Relaxed point defects in CrRhGe (P-62m)

Each is one defect in a periodic cell, named by the atoms that it adds and removes. Nearby atoms may have rearranged, and its site needn't be the most stable one. Unless it was free, the lattice is the bulk crystal's, which may come from another functional.

One Cr vacancy (Cr17Ge18Rh18, net moment 18.4 μB), relaxed in r2SCAN:
53
Lattice="6.4159 -0.047 7.4283 -3.2487 5.6269 -14.8566 -3.2487 5.6269 7.4283" pbc="T T T"
Cr -0.62 5.567 -11.146
Cr -4.59 7.971 -11.14
Rh -2.431 4.215 -9.299
Rh -2.45 7.086 -9.31
Rh 1.549 5.612 -9.162
Cr -0.649 5.56 -7.428
Ge -3.263 5.662 -7.436
Rh 1.553 5.61 -5.702
Ge -3.307 9.4 -5.659
Ge -0.007 3.742 -5.581
Rh -2.428 4.218 -5.567
Rh -2.443 7.084 -5.585
Ge -0.037 7.475 -5.605
Cr -0.612 5.582 -3.75
Cr 1.917 3.282 -3.704
Ge 3.104 5.6 -3.721
Ge -3.261 5.672 -3.706
Cr -4.566 7.986 -3.714
Cr -1.386 8.904 -3.749
Rh 0.789 1.462 -1.946
Ge -0.03 3.75 -1.867
Rh -2.429 4.222 -1.851
Rh -2.443 7.081 -1.857
Ge -0.06 7.463 -1.88
Rh 0.714 9.782 -1.897
Rh 1.515 5.609 -1.849
Ge -3.259 9.376 -1.847
Cr -1.281 2.318 -0.001
Cr 1.916 3.27 -0.007
Cr -0.637 5.569 0.006
Ge -3.269 5.678 0
Cr 1.771 7.885 -0.006
Cr -4.582 7.996 -0.001
Cr -1.26 8.95 0.002
Ge 3.179 1.819 1.806
Rh 0.788 1.47 1.932
Ge -0.025 3.756 1.871
Rh -2.435 4.222 1.856
Rh 1.527 5.609 1.861
Rh -2.443 7.073 1.885
Ge -0.05 7.459 1.882
Rh 0.722 9.784 1.884
Cr 5.038 2.306 3.701
Cr 1.937 3.289 3.728
Cr -0.664 5.566 3.74
Ge 3.207 1.844 5.597
Ge -0.054 3.776 5.639
Rh 1.522 5.609 5.559
Ge -0.058 7.44 5.609
Cr 1.89 3.306 7.419
Ge -2.951 5.694 7.423
Rh 1.504 5.612 9.263
Ge 3.064 5.593 11.132
